Relaxed point defects in LaAsBa4Sr12S16 (I4/m)

Each is one defect in a periodic cell, named by the atoms that it adds and removes. Nearby atoms may have rearranged, and its site needn't be the most stable one. Unless it was free, the lattice is the bulk crystal's, which may come from another functional.

One S vacancy (As2Ba8La2S31Sr24), relaxed in r2SCAN+rVV10:
67
Lattice="0 0 12.2536 8.9219 -8.9219 27.5705 8.9219 8.9219 15.317" pbc="T T T"
As 0.001 -0.001 3.063
Sr 2.557 -1.554 9.191
S 2.526 -1.54 12.255
Sr 4.198 1.024 12.253
S 5.83 3.613 12.253
S 5.303 -3.089 15.317
Sr 2.619 -1.59 15.317
S 4.191 0.986 15.316
Ba 5.795 3.66 15.317
S 7.378 6.393 15.317
Ba 5.265 -3.134 18.446
S 2.53 -1.547 18.379
S 6.847 -0.442 18.386
Sr 4.204 1.018 18.381
S 5.834 3.61 18.38
Sr 7.338 6.308 18.38
Sr 6.841 -0.459 21.444
S 4.187 0.992 21.445
S 8.487 2.071 21.444
Ba 5.793 3.665 21.444
Sr 9.947 4.722 21.444
S 7.38 6.388 21.444
La 8.919 8.914 21.438
Ba 5.262 -3.128 24.442
S 7.936 -4.728 24.508
Sr 9.404 -2.087 24.508
S 6.845 -0.438 24.501
Sr 8.444 2.091 24.51
S 9.902 4.735 24.507
Sr 7.328 6.311 24.508
Sr 7.886 -4.715 27.57
S 9.355 -2.073 27.57
Sr 6.827 -0.487 27.57
Sr 11.011 0.48 27.57
S 8.488 2.073 27.57
Sr 9.945 4.724 27.57
Sr 10.513 -6.315 30.628
S 7.94 -4.735 30.633
Sr 9.404 -2.091 30.633
S 10.998 0.435 30.635
Sr 8.445 2.089 30.631
Ba 12.586 3.137 30.634
S 9.907 4.731 30.634
S 10.478 -6.405 33.697
Sr 7.959 -4.766 33.698
Ba 12.059 -3.662 33.697
S 9.348 -2.081 33.698
S 13.656 -0.988 33.697
Sr 11.015 0.479 33.697
S 12.538 3.094 33.7
Sr 10.507 -6.307 36.767
S 12.01 -3.612 36.76
Sr 13.644 -1.025 36.761
S 11.005 0.444 36.76
S 15.316 1.528 36.759
Ba 12.589 3.139 36.76
S 10.46 -6.392 39.824
Ba 12.047 -3.662 39.824
S 13.651 -0.986 39.825
Sr 15.223 1.592 39.821
S 12.534 3.099 39.821
S 12.013 -3.616 42.888
Sr 13.642 -1.024 42.887
La 17.837 0.004 42.893
S 15.309 1.543 42.889
Sr 15.233 1.585 45.953
As 17.826 0.012 52.077
